Relaxed structures from a DFT study of an O vacancy near the interface of HfO2 on Ge(001)

They can include metastable forms and reference structures, such as a clean host or a free molecule. Learned potentials proposed many of the starting structures, and made any amorphous part.

A periodic cell (Ge88H4Hf37O85), relaxed in r2SCAN:
214
Lattice="11.3521 0 0 0 11.3521 0 -0.0988 -0.4446 27.7928" pbc="T T T"
Ge 3.288 4.799 0.35
Ge 10.939 8.783 0.415
Ge 0.081 2.176 0.467
Ge 5.066 3.057 0.568
Ge 8.006 5.468 0.638
Ge 5.693 7.852 0.582
Ge 8.557 11.267 0.587
Ge 2.496 11.284 0.672
Ge 1.31 4.02 1.641
Ge 9.689 7.022 1.679
Ge 6.943 9.714 1.716
Ge 4.091 1.288 1.906
Ge 3.978 6.697 1.854
Ge 1.152 9.781 2.01
Ge 9.849 1.262 2.105
Ge 6.764 3.987 2.066
Ge 11.225 5.553 3.04
Ge 2.666 8.297 3.224
Ge 5.554 11.163 3.206
Ge 2.636 2.685 3.306
Ge 8.37 8.392 3.261
Ge 8.364 2.697 3.379
Ge 5.474 5.534 3.429
Ge 11.217 11.187 3.514
Ge 9.84 4.196 4.648
Ge 1.252 6.891 4.644
Ge 4.117 9.754 4.648
Ge 6.956 1.201 4.717
Ge 6.953 6.999 4.734
Ge 1.306 1.308 4.822
Ge 4.062 4.078 4.774
Ge 9.755 9.747 4.797
Ge 5.568 2.68 6.121
Ge 2.685 5.548 6.135
Ge 8.44 5.612 6.111
Ge 11.255 8.344 6.112
Ge 5.563 8.434 6.141
Ge 2.789 11.231 6.133
Ge 11.244 2.787 6.151
Ge 8.385 11.219 6.18
Ge 7.012 4.152 7.511
Ge 4.132 6.987 7.534
Ge 1.334 9.8 7.519
Ge 4.195 1.293 7.593
Ge 9.826 1.33 7.555
Ge 1.319 4.172 7.614
Ge 9.855 6.991 7.593
Ge 6.992 9.822 7.611
Ge 11.299 -0.087 8.931
Ge 5.607 5.601 8.935
Ge 5.642 -0.069 9.017
Ge 2.826 2.791 8.978
Ge 8.464 2.804 8.972
Ge 11.298 5.627 9.017
Ge 2.751 8.418 8.974
Ge 8.505 8.476 9.003
Ge 1.379 1.341 10.324
Ge 7.053 7.024 10.341
Ge 7.079 1.384 10.411
Ge 9.914 4.204 10.427
Ge 4.196 9.84 10.365
Ge 4.225 4.228 10.453
Ge 1.336 7.055 10.473
Ge 9.941 9.891 10.478
Ge 2.797 -0.057 11.734
Ge 8.595 0.081 11.842
Ge 0.06 2.784 11.778
Ge 5.711 2.819 11.84
Ge 8.505 5.691 11.791
Ge 5.658 8.455 11.751
Ge 2.787 5.673 11.87
Ge 0.04 8.533 11.976
Ge 4.194 1.379 13.128
Ge 7.048 10.025 13.084
Ge 10.046 1.473 13.348
Ge 7.274 4.13 13.259
Ge 1.379 4.229 13.292
Ge 4.215 7.111 13.255
Ge 9.907 7.069 13.333
Ge 1.556 9.975 13.392
Ge 5.896 5.761 14.348
Ge 5.59 -0.018 14.51
Ge 10.877 5.19 14.533
Ge 8.218 8.482 14.53
Ge 2.734 2.632 14.623
Ge 0.356 0.307 14.728
Ge 9.2 3.364 14.682
Ge 3.4 8.96 14.692
O 6.836 7.291 14.807
O 1.587 1.462 15.534
O 4.576 10.161 15.453
H 6.369 0.753 15.586
H 0.004 5.519 15.937
O 3.704 2.846 16.081
O 5.838 5.353 16.114
O 10.879 -0.248 16.187
O 3.048 5.647 16.258
O 2.92 8.48 16.289
O 8.022 8.91 16.294
O 8.925 3.041 16.462
O 8.573 5.982 16.738
Hf 6.727 7.191 16.935
O 0.342 8.104 16.992
Hf 4.124 4.465 17.4
Hf 2.09 7.007 17.396
O 8.038 0.6 17.47
O 5.895 3.136 17.537
O 5.193 8.191 17.485
O 2.22 10.698 17.46
Hf 2.549 1.363 17.637
Hf 7.651 4.275 17.566
O 4.449 0.604 17.656
Hf 0.303 10.026 17.716
Hf 4.117 9.786 17.93
O 2.358 3.372 18.036
O 0.416 5.85 18.036
Hf 9.984 6.851 18.103
Hf 8.231 9.984 18.104
Hf 6.289 1.28 18.216
Hf 9.79 1.657 18.261
O 9.967 8.849 18.42
O 0.565 1.212 18.487
O 6.139 5.641 18.492
O 7.824 7.745 18.6
O 6.262 10.395 18.602
O 9.969 -0.299 18.708
O 10.546 3.542 18.832
O 3.132 5.737 18.808
O 2.588 8.414 18.832
O 8.031 2.745 18.962
Hf 1.018 4.277 19.149
O 8.688 5.309 19.105
O 2.801 1.09 19.79
O 0.717 10.067 19.816
Hf 7.058 6.488 20.034
O 4.206 3.685 20.08
O 10.389 7.167 20.115
O 4.182 9.989 20.085
O 5.928 1.088 20.164
O 8.228 9.974 20.203
O 9.957 1.682 20.436
Hf 9.14 3.806 20.499
Hf 10.133 9.297 20.503
Hf 0.894 0.888 20.576
O 1.188 2.887 20.657
O 6.169 8.204 20.683
Hf 2.463 9.116 20.684
O 1.449 5.448 20.815
Hf 3.528 5.484 20.821
Hf 6.276 10.344 20.793
Hf 4.295 1.97 21.019
O 7.909 5.234 21.408
O 5.48 5.777 21.497
O 3.469 7.548 21.544
O 10.586 4.621 21.619
O 0.673 8.381 21.936
O 10.608 10.854 21.936
O 1.946 10.85 21.979
Hf 10.829 6.633 22.079
O 9.326 8.255 22.094
O 8.227 2.896 22.18
O 7.589 0.089 22.267
Hf 9.256 1.148 22.288
O 4.981 -0.005 22.386
Hf 1.074 3.926 22.392
Hf 5.331 7.594 22.493
O 2.938 1.882 22.552
O 5.331 2.97 22.616
O 3.06 4.521 22.575
O -0.037 2.042 22.767
Hf 6.79 4.346 22.896
O 6.618 9.13 22.961
Hf 0.519 9.869 23.349
O 0.819 5.792 23.426
O 6.858 6.568 23.495
Hf 3.378 0.077 23.615
O 9.629 6.414 23.72
Hf 8.38 8.16 23.871
Hf 6.509 -0.279 24.012
Hf 3.809 3.256 24.056
O 2.355 9.703 24.198
O 9.383 1.055 24.407
O 4.619 7.457 24.371
O 1.561 3.473 24.47
O 10.335 9.112 24.504
O 5.17 4.691 24.614
O 7.671 4.246 24.714
O 0.291 0.011 24.789
O 6.814 1.519 24.844
Hf 0.102 2.072 24.774
O 10.023 3.488 24.819
O 4.787 10.358 24.795
O 8.02 9.98 24.91
O 3.598 1.512 24.967
Hf 1.467 5.652 25.347
Hf 9.376 5.369 25.397
Hf 6.027 6.318 25.42
Hf 3.563 8.796 25.63
Hf 9.776 10.74 25.628
Hf 8.357 2.406 25.684
O 8.035 6.987 25.664
O 2.132 7.41 25.747
O 11.137 5.628 26.288
O 2.914 4.642 26.408
O 10.514 1.766 26.652
O 5.116 7.777 26.706
O 8.292 0.467 26.897
H 0.149 7.968 26.891
H 5.531 2.229 26.984
O 8.577 4.08 27.071
O 3.13 9.867 27.221
O 9.79 9.77 27.529
O 6.516 5.943 27.613
O 1.23 0.595 27.668

A periodic cell (Ge88H4Hf37O85, charge +2), relaxed in r2SCAN:
214
Lattice="11.3521 0 0 0 11.3521 0 -0.0988 -0.4446 27.7928" pbc="T T T"
Ge 3.31 4.885 0.428
Ge 11.016 8.812 0.434
Ge 0.151 2.246 0.484
Ge 5.124 3.147 0.612
Ge 8.064 5.511 0.639
Ge 5.756 7.908 0.573
Ge 8.64 11.302 0.612
Ge 2.562 11.336 0.66
Ge 1.358 4.065 1.705
Ge 9.751 7.059 1.686
Ge 7.009 9.764 1.715
Ge 4.149 1.339 1.904
Ge 4.059 6.792 1.89
Ge 1.227 9.844 2.018
Ge 9.926 1.32 2.114
Ge 6.841 4.051 2.093
Ge 11.26 5.589 3.074
Ge 5.609 11.211 3.198
Ge 2.692 2.709 3.327
Ge 2.708 8.349 3.269
Ge 8.421 8.426 3.261
Ge 8.42 2.732 3.403
Ge 5.531 5.581 3.456
Ge 11.272 11.227 3.526
Ge 7.004 1.238 4.72
Ge 9.888 4.234 4.682
Ge 1.293 6.929 4.66
Ge 7.012 7.043 4.748
Ge 4.184 9.816 4.662
Ge 1.359 1.342 4.838
Ge 4.113 4.111 4.777
Ge 9.803 9.784 4.792
Ge 5.606 2.708 6.125
Ge 2.723 5.572 6.137
Ge 8.469 5.638 6.135
Ge 11.28 8.37 6.121
Ge 11.282 2.806 6.171
Ge 5.604 8.459 6.157
Ge 2.818 11.25 6.16
Ge 8.422 11.242 6.178
Ge 7.042 4.169 7.516
Ge 4.161 7.011 7.532
Ge 1.361 9.812 7.524
Ge 4.237 1.324 7.597
Ge 9.853 1.352 7.555
Ge 1.361 4.202 7.616
Ge 9.887 7.021 7.602
Ge 7.038 9.853 7.614
Ge 11.309 -0.087 8.928
Ge 5.616 5.603 8.929
Ge 5.664 -0.063 9.024
Ge 2.832 2.788 8.991
Ge 8.48 2.81 8.974
Ge 11.312 5.632 9.022
Ge 2.767 8.421 8.975
Ge 8.509 8.475 9.024
Ge 1.382 1.339 10.316
Ge 7.054 7.02 10.338
Ge 7.1 1.391 10.407
Ge 4.239 4.235 10.444
Ge 9.923 4.211 10.421
Ge 4.211 9.841 10.353
Ge 1.352 7.058 10.467
Ge 9.956 9.9 10.475
Ge 2.799 -0.064 11.711
Ge 5.647 8.432 11.743
Ge 0.047 2.769 11.771
Ge 5.7 2.805 11.832
Ge 8.495 5.678 11.786
Ge 8.584 0.06 11.851
Ge 2.766 5.636 11.872
Ge 0.015 8.498 11.979
Ge 4.182 1.37 13.109
Ge 7.047 9.984 13.068
Ge 7.258 4.128 13.235
Ge 4.209 7.074 13.229
Ge 10.042 1.456 13.332
Ge 1.358 4.199 13.298
Ge 9.889 7.043 13.345
Ge 1.534 9.961 13.334
Ge 5.867 5.724 14.36
Ge 5.545 -0.083 14.463
Ge 10.844 5.147 14.537
Ge 8.181 8.432 14.532
Ge 2.7 2.582 14.619
Ge 0.322 0.247 14.715
Ge 9.16 3.331 14.663
Ge 3.313 8.877 14.653
O 6.803 7.254 14.796
O 4.49 10.091 15.321
O 1.554 1.401 15.491
H 6.318 0.654 15.565
H -0.046 5.442 15.952
O 3.675 2.8 16.061
O 5.809 5.318 16.111
O 3.021 5.603 16.249
O 2.834 8.425 16.241
O 10.86 11.02 16.158
O 8.009 8.881 16.274
O 8.866 3.02 16.42
O 8.548 5.959 16.729
Hf 6.697 7.163 16.941
O 0.305 8.053 17.01
Hf 4.093 4.421 17.402
Hf 2.068 6.963 17.398
O 5.157 8.191 17.426
O 8.022 0.574 17.47
O 5.869 3.108 17.537
O 2.21 10.655 17.463
O 4.439 0.555 17.633
Hf 7.627 4.253 17.57
Hf 2.531 1.317 17.652
Hf 0.288 9.983 17.721
O 2.336 3.331 18.024
O 0.397 5.801 18.016
Hf 4.105 9.763 17.987
Hf 9.974 6.827 18.1
Hf 8.211 9.956 18.105
Hf 6.272 1.25 18.213
Hf 9.771 1.625 18.287
O 9.941 8.824 18.42
O 0.552 1.173 18.483
O 6.124 5.63 18.483
O 7.793 7.731 18.589
O 6.241 10.361 18.609
O 9.957 11.023 18.706
O 10.531 3.511 18.824
O 3.114 5.701 18.798
O 2.58 8.381 18.831
O 8.017 2.724 18.956
O 8.672 5.289 19.101
Hf 1.005 4.243 19.15
O 2.799 1.063 19.775
O 0.705 10.034 19.815
Hf 7.046 6.469 20.036
O 4.2 3.661 20.059
O 10.393 7.15 20.107
O 4.165 9.958 20.103
O 5.921 1.06 20.16
O 8.215 9.961 20.201
O 9.944 1.659 20.442
Hf 9.132 3.791 20.499
Hf 10.12 9.282 20.503
Hf 0.89 0.86 20.582
O 1.179 2.857 20.659
O 6.158 8.183 20.681
Hf 2.437 9.076 20.694
O 1.443 5.423 20.808
Hf 3.522 5.458 20.814
Hf 6.277 10.323 20.814
Hf 4.295 1.953 21.013
O 7.907 5.222 21.408
O 5.476 5.757 21.491
O 3.457 7.516 21.547
O 10.585 4.601 21.608
O 0.671 8.363 21.948
O 10.612 10.844 21.937
O 1.944 10.826 21.974
Hf 10.828 6.614 22.072
O 9.317 8.241 22.082
O 8.228 2.887 22.189
O 7.603 0.077 22.281
Hf 9.267 1.143 22.308
O 4.989 -0.011 22.387
Hf 1.07 3.908 22.396
O 2.939 1.859 22.541
Hf 5.318 7.576 22.491
O 5.337 2.957 22.605
O 3.058 4.493 22.559
O -0.03 2.028 22.784
Hf 6.794 4.333 22.893
O 6.607 9.123 22.946
O 0.81 5.769 23.429
Hf 0.52 9.858 23.353
O 6.846 6.552 23.492
Hf 3.382 0.062 23.609
O 9.614 6.401 23.698
Hf 8.37 8.147 23.857
Hf 6.509 -0.283 24.016
Hf 3.818 3.231 24.036
O 2.354 9.7 24.204
O 9.397 1.05 24.44
O 4.62 7.447 24.38
O 1.582 3.471 24.489
O 10.327 9.09 24.492
O 5.146 4.677 24.632
O 7.656 4.243 24.726
O 0.281 -0.005 24.814
Hf 0.115 2.068 24.796
O 10.02 3.486 24.797
O 4.789 10.345 24.791
O 6.826 1.507 24.867
O 8.009 9.963 24.917
O 3.605 1.496 24.96
Hf 9.384 5.368 25.379
Hf 1.467 5.656 25.358
Hf 6.029 6.304 25.417
Hf 3.57 8.794 25.628
Hf 9.77 10.706 25.617
Hf 8.365 2.418 25.685
O 8.035 6.978 25.654
O 2.127 7.421 25.742
O 11.13 5.655 26.287
O 2.883 4.702 26.509
O 10.579 1.883 26.697
O 5.136 7.784 26.709
O 8.362 0.479 26.919
H 0.243 7.998 26.917
H 5.577 2.325 27.02
O 8.593 4.107 27.074
O 3.161 9.881 27.227
O 6.556 5.978 27.647
O 9.849 9.783 27.554
O 1.3 0.667 27.684

A periodic cell (Ge88H4Hf37O85, charge +2), relaxed in HSE06:
214
Lattice="11.3521 0 0 0 11.3521 0 -0.0988 -0.4446 27.7928" pbc="T T T"
Ge 11.01 8.805 0.448
Ge 0.153 2.243 0.506
Ge 3.288 4.894 0.46
Ge 5.1 3.154 0.629
Ge 8.05 5.52 0.647
Ge 5.748 7.912 0.579
Ge 8.649 11.286 0.621
Ge 2.558 11.332 0.665
Ge 1.351 4.056 1.734
Ge 9.744 7.052 1.699
Ge 7.007 9.762 1.724
Ge 4.141 1.334 1.914
Ge 4.061 6.792 1.909
Ge 1.225 9.84 2.026
Ge 9.926 1.31 2.127
Ge 6.833 4.051 2.099
Ge 11.253 5.583 3.086
Ge 5.607 11.209 3.202
Ge 2.69 2.701 3.342
Ge 2.706 8.346 3.277
Ge 8.416 8.421 3.27
Ge 8.416 2.729 3.404
Ge 5.532 5.578 3.469
Ge 11.275 11.221 3.538
Ge 7.002 1.235 4.72
Ge 9.884 4.228 4.687
Ge 1.29 6.924 4.663
Ge 4.183 9.812 4.665
Ge 4.113 4.105 4.784
Ge 7.011 7.04 4.758
Ge 9.802 9.778 4.796
Ge 1.359 1.335 4.851
Ge 5.607 2.701 6.126
Ge 2.721 5.568 6.137
Ge 8.468 5.631 6.141
Ge 11.279 8.362 6.124
Ge 11.279 2.802 6.173
Ge 5.602 8.457 6.16
Ge 2.821 11.242 6.165
Ge 8.422 11.239 6.177
Ge 7.041 4.161 7.516
Ge 4.16 7.005 7.529
Ge 1.361 9.804 7.524
Ge 4.238 1.318 7.598
Ge 9.85 1.348 7.554
Ge 1.359 4.197 7.613
Ge 9.888 7.014 7.604
Ge 7.039 9.849 7.61
Ge 11.306 -0.093 8.92
Ge 5.615 5.596 8.923
Ge 5.67 -0.067 9.02
Ge 2.832 2.784 8.985
Ge 8.48 2.805 8.975
Ge 11.313 5.624 9.021
Ge 2.767 8.413 8.973
Ge 8.508 8.471 9.018
Ge 1.38 1.336 10.303
Ge 7.056 7.01 10.327
Ge 4.222 9.832 10.339
Ge 7.103 1.385 10.408
Ge 4.24 4.227 10.437
Ge 9.925 4.204 10.42
Ge 1.354 7.046 10.463
Ge 9.954 9.894 10.466
Ge 2.81 -0.065 11.679
Ge 5.652 8.419 11.731
Ge 8.588 0.053 11.849
Ge 0.046 2.76 11.767
Ge 5.704 2.804 11.826
Ge 8.5 5.676 11.779
Ge 2.77 5.623 11.868
Ge 0.011 8.49 11.958
Ge 4.185 1.363 13.091
Ge 7.048 9.969 13.056
Ge 7.259 4.13 13.228
Ge 4.214 7.064 13.217
Ge 10.042 1.45 13.331
Ge 1.359 4.186 13.292
Ge 9.888 7.045 13.337
Ge 1.542 9.953 13.278
Ge 5.527 -0.113 14.438
Ge 5.877 5.731 14.363
Ge 10.841 5.142 14.523
Ge 8.182 8.429 14.534
Ge 2.693 2.558 14.605
Ge 3.284 8.857 14.621
Ge 0.339 0.218 14.674
Ge 9.153 3.33 14.656
O 6.81 7.254 14.8
O 4.453 10.072 15.267
H 6.3 0.612 15.548
O 1.557 1.369 15.462
H -0.053 5.439 15.94
O 3.644 2.775 16.06
O 5.812 5.325 16.108
O 10.915 10.913 16.089
O 2.742 8.38 16.171
O 3.012 5.582 16.252
O 8.018 8.885 16.27
O 8.852 3.035 16.41
O 8.544 5.976 16.741
Hf 6.69 7.178 16.945
O 0.282 8.015 17.059
Hf 4.081 4.407 17.393
Hf 2.07 6.951 17.399
O 5.142 8.224 17.393
O 8.009 0.584 17.484
O 5.864 3.116 17.538
O 2.227 10.643 17.489
O 4.445 0.554 17.639
Hf 2.533 1.309 17.63
Hf 7.621 4.271 17.567
Hf 0.294 9.962 17.709
O 2.352 3.316 18.039
O 0.403 5.777 18.023
Hf 4.125 9.781 18.041
Hf 9.989 6.828 18.11
Hf 8.216 9.959 18.109
Hf 6.269 1.262 18.226
Hf 9.752 1.639 18.301
O 9.937 8.827 18.443
O 0.557 1.184 18.467
O 6.135 5.653 18.476
O 7.782 7.75 18.59
O 6.246 10.37 18.634
O 9.975 11.03 18.635
O 10.52 3.511 18.833
O 3.13 5.69 18.796
O 2.594 8.379 18.832
O 8.007 2.74 18.955
O 8.667 5.296 19.105
Hf 1.006 4.22 19.154
O 2.803 1.057 19.77
O 0.702 10.03 19.814
Hf 7.052 6.477 20.037
O 4.2 3.651 20.079
O 10.403 7.152 20.116
O 4.169 9.947 20.136
O 5.924 1.06 20.172
O 8.238 9.991 20.2
O 9.919 1.65 20.435
Hf 0.909 0.841 20.545
Hf 9.127 3.796 20.5
Hf 10.127 9.275 20.515
O 1.155 2.836 20.67
O 6.179 8.191 20.699
Hf 2.43 9.063 20.7
O 1.455 5.391 20.801
Hf 3.526 5.443 20.815
Hf 6.301 10.333 20.837
Hf 4.297 1.945 21.026
O 7.9 5.221 21.407
O 5.477 5.769 21.479
O 10.581 4.614 21.603
O 3.455 7.509 21.552
O 10.619 10.855 21.936
O 0.659 8.373 21.952
O 1.95 10.816 21.972
Hf 10.815 6.617 22.085
O 9.309 8.236 22.081
O 8.23 2.892 22.187
O 7.614 0.078 22.304
Hf 9.278 1.156 22.317
O 5 0.004 22.401
Hf 1.06 3.909 22.399
O 2.942 1.856 22.547
Hf 5.316 7.58 22.489
O 5.335 2.966 22.611
O 3.049 4.49 22.565
O -0.066 2.06 22.814
Hf 6.793 4.34 22.895
O 6.601 9.132 22.954
O 0.797 5.766 23.427
Hf 0.517 9.876 23.356
O 6.833 6.552 23.492
Hf 3.386 0.068 23.618
O 9.603 6.412 23.709
Hf 8.366 8.151 23.861
Hf 6.508 -0.278 24.03
Hf 3.816 3.234 24.031
O 2.346 9.723 24.217
O 4.628 7.467 24.384
O 9.388 1.057 24.462
O 1.575 3.476 24.495
O 10.316 9.104 24.481
O 5.131 4.686 24.642
O 7.649 4.24 24.725
O 0.263 0.004 24.821
Hf 0.1 2.079 24.819
O 10.004 3.49 24.827
O 4.782 10.35 24.794
O 6.822 1.503 24.896
O 8.002 9.959 24.928
O 3.603 1.504 24.959
Hf 9.367 5.371 25.387
Hf 1.454 5.662 25.364
Hf 6.015 6.313 25.419
O 8.016 6.982 25.648
Hf 3.562 8.8 25.632
Hf 9.758 10.704 25.623
Hf 8.356 2.421 25.701
O 2.121 7.428 25.72
O 11.113 5.676 26.28
O 2.838 4.73 26.556
O 10.59 1.912 26.725
O 5.118 7.78 26.72
O 8.376 0.469 26.936
H 0.241 7.978 26.938
H 5.544 2.328 27.035
O 8.57 4.125 27.077
O 3.157 9.88 27.235
O 9.846 9.767 27.561
O 1.299 0.668 27.712
O 6.557 5.998 27.662

A periodic cell (Ge88H4Hf37O85), relaxed in HSE06:
214
Lattice="11.3521 0 0 0 11.3521 0 -0.0988 -0.4446 27.7928" pbc="T T T"
Ge 3.25 4.812 0.434
Ge 0.099 2.123 0.469
Ge 10.951 8.754 0.462
Ge 5.035 3.064 0.594
Ge 7.991 5.436 0.647
Ge 5.696 7.824 0.577
Ge 8.577 11.233 0.619
Ge 2.52 11.241 0.708
Ge 1.292 3.979 1.682
Ge 9.68 6.99 1.697
Ge 6.948 9.684 1.726
Ge 4.098 1.272 1.926
Ge 3.999 6.695 1.902
Ge 1.172 9.753 2.049
Ge 9.866 1.239 2.128
Ge 6.759 3.964 2.086
Ge 11.22 5.53 3.058
Ge 5.573 11.15 3.213
Ge 2.642 2.66 3.329
Ge 2.681 8.278 3.265
Ge 8.377 8.37 3.274
Ge 8.375 2.682 3.388
Ge 5.494 5.521 3.458
Ge 11.243 11.172 3.537
Ge 6.974 1.183 4.727
Ge 9.844 4.181 4.665
Ge 1.257 6.866 4.66
Ge 4.138 9.745 4.663
Ge 4.072 4.062 4.785
Ge 6.972 6.986 4.758
Ge 9.777 9.727 4.799
Ge 1.322 1.292 4.851
Ge 5.589 2.672 6.124
Ge 2.705 5.541 6.141
Ge 8.458 5.6 6.132
Ge 11.27 8.329 6.124
Ge 11.258 2.78 6.163
Ge 5.586 8.428 6.156
Ge 2.814 11.219 6.152
Ge 8.424 11.211 6.173
Ge 7.027 4.141 7.523
Ge 4.156 6.975 7.539
Ge 1.352 9.789 7.523
Ge 4.222 1.288 7.603
Ge 9.845 1.324 7.564
Ge 1.338 4.171 7.612
Ge 9.874 6.979 7.612
Ge 7.044 9.815 7.599
Ge -0.029 -0.091 8.931
Ge 5.635 5.598 8.945
Ge 5.717 -0.061 8.989
Ge 2.854 2.807 8.971
Ge 8.491 2.806 8.98
Ge -0.027 5.615 9.025
Ge 2.78 8.413 8.969
Ge 8.524 8.468 9.019
Ge 1.402 1.358 10.3
Ge 4.287 9.83 10.297
Ge 7.115 1.391 10.425
Ge 9.94 4.198 10.441
Ge 7.079 7.011 10.366
Ge 4.255 4.229 10.463
Ge 1.367 7.048 10.465
Ge 9.96 9.893 10.48
Ge 2.93 -0.01 11.596
Ge 0.068 2.763 11.792
Ge 8.557 5.704 11.815
Ge 5.672 8.443 11.76
Ge 8.618 0.083 11.861
Ge 5.759 2.842 11.855
Ge 2.814 5.671 11.875
Ge 0.071 8.531 11.948
Ge 4.231 1.393 13.111
Ge 7.063 10.009 13.082
Ge 1.678 10.011 13.159
Ge 1.396 4.221 13.273
Ge 7.316 4.153 13.289
Ge 4.229 7.103 13.282
Ge 10.062 1.461 13.391
Ge 9.957 7.09 13.362
Ge 5.939 5.793 14.382
Ge 5.566 -0.06 14.49
Ge 0.489 0.232 14.547
Ge 10.917 5.187 14.541
Ge 8.25 8.492 14.543
Ge 2.745 2.634 14.599
Ge 9.226 3.376 14.732
Ge 3.313 8.946 14.665
O 6.859 7.324 14.837
O 4.483 10.156 15.402
O 1.59 1.441 15.468
H 6.344 0.677 15.589
O 11.266 10.495 15.755
H 0.058 5.47 15.952
O 3.643 2.879 16.094
O 5.841 5.415 16.144
O 3.027 5.688 16.245
O 2.675 8.57 16.245
O 8.047 8.954 16.296
O 8.944 3.11 16.528
O 8.543 6.049 16.787
O 0.134 7.916 16.947
Hf 6.687 7.284 16.97
Hf 4.101 4.538 17.44
Hf 1.993 6.977 17.36
O 5.095 8.269 17.414
O 7.954 0.722 17.516
O 5.856 3.22 17.541
O 2.177 10.824 17.497
O 4.414 0.66 17.596
Hf 2.496 1.469 17.574
Hf 7.609 4.366 17.602
Hf 0.36 9.862 17.575
Hf 4.042 9.896 17.849
O 10.091 -0.188 17.928
O 2.34 3.49 18.02
Hf 8.299 10.082 18.043
O 0.374 5.831 18.112
Hf 9.959 6.909 18.13
Hf 6.218 1.36 18.222
Hf 9.728 1.755 18.249
O 0.544 1.502 18.482
O 6.133 5.765 18.501
O 10 8.926 18.532
O 7.787 7.856 18.628
O 6.28 10.483 18.581
O 2.247 8.524 18.745
O 3.155 5.921 18.778
O 10.426 3.62 18.921
O 7.954 2.817 19.012
Hf 0.932 4.226 19.168
O 8.608 5.372 19.159
O 2.78 1.169 19.727
O 0.568 10.247 19.801
O 4.185 3.855 19.911
O 4.114 9.978 19.925
Hf 7.046 6.565 20.077
O 8.362 10.209 20.116
O 5.791 1.172 20.173
O 10.305 7.162 20.167
O 9.943 1.545 20.382
Hf 0.874 0.924 20.515
Hf 9.063 3.837 20.533
Hf 2.396 9.181 20.621
Hf 10.134 9.263 20.592
O 1.23 2.921 20.707
Hf 6.272 10.44 20.688
O 1.397 5.474 20.788
Hf 3.464 5.615 20.774
Hf 4.192 2.176 20.898
O 6.289 8.373 20.858
O 7.82 5.213 21.431
O 5.422 5.939 21.368
O 3.445 7.658 21.51
O 10.544 4.634 21.652
O 0.612 8.411 21.874
O 1.941 10.828 21.945
O 10.569 10.809 22.048
Hf 10.796 6.631 22.11
O 8.235 2.848 22.179
O 9.298 8.233 22.172
O 7.567 -0.013 22.285
Hf 9.24 1.075 22.277
Hf 1.047 3.977 22.401
O 3.071 4.443 22.446
O 5.04 10.974 22.383
O 3.024 1.782 22.494
O 5.323 2.981 22.538
Hf 5.326 7.618 22.557
O -0.051 2.055 22.743
Hf 6.8 4.284 22.947
O 0.85 5.828 23.427
O 6.693 8.905 23.371
Hf 0.534 9.848 23.372
Hf 3.437 -0.008 23.548
O 6.741 6.385 23.514
O 9.634 6.359 23.775
Hf 3.796 3.179 23.987
Hf 8.466 8.136 24.031
Hf 6.546 10.921 24.063
O 2.389 9.673 24.17
O 9.424 1.033 24.401
O 1.601 3.469 24.433
O 4.516 7.353 24.382
O 10.414 9.091 24.584
Hf 0.121 2.052 24.737
O 7.683 4.125 24.732
O 5.128 4.565 24.681
O 0.35 0.009 24.773
O 6.847 1.408 24.846
O 3.618 1.452 24.895
O 10.058 3.454 24.879
O 4.786 10.323 24.857
O 8.139 9.996 25.014
Hf 9.36 5.292 25.443
Hf 1.453 5.685 25.387
Hf 5.956 6.243 25.42
Hf 8.357 2.318 25.695
O 7.985 6.895 25.677
Hf 3.557 8.778 25.655
Hf 9.87 10.765 25.699
O 2.064 7.453 25.775
O 11.113 5.633 26.303
O 2.824 4.717 26.526
O 10.563 1.651 26.633
O 5.101 7.735 26.705
H 0.167 7.944 26.941
O 8.329 0.463 26.951
H 5.482 2.237 27.002
O 8.567 4.032 27.094
O 3.148 9.823 27.261
O 6.497 5.905 27.633
O 9.822 9.753 27.581
O 1.25 0.539 27.712
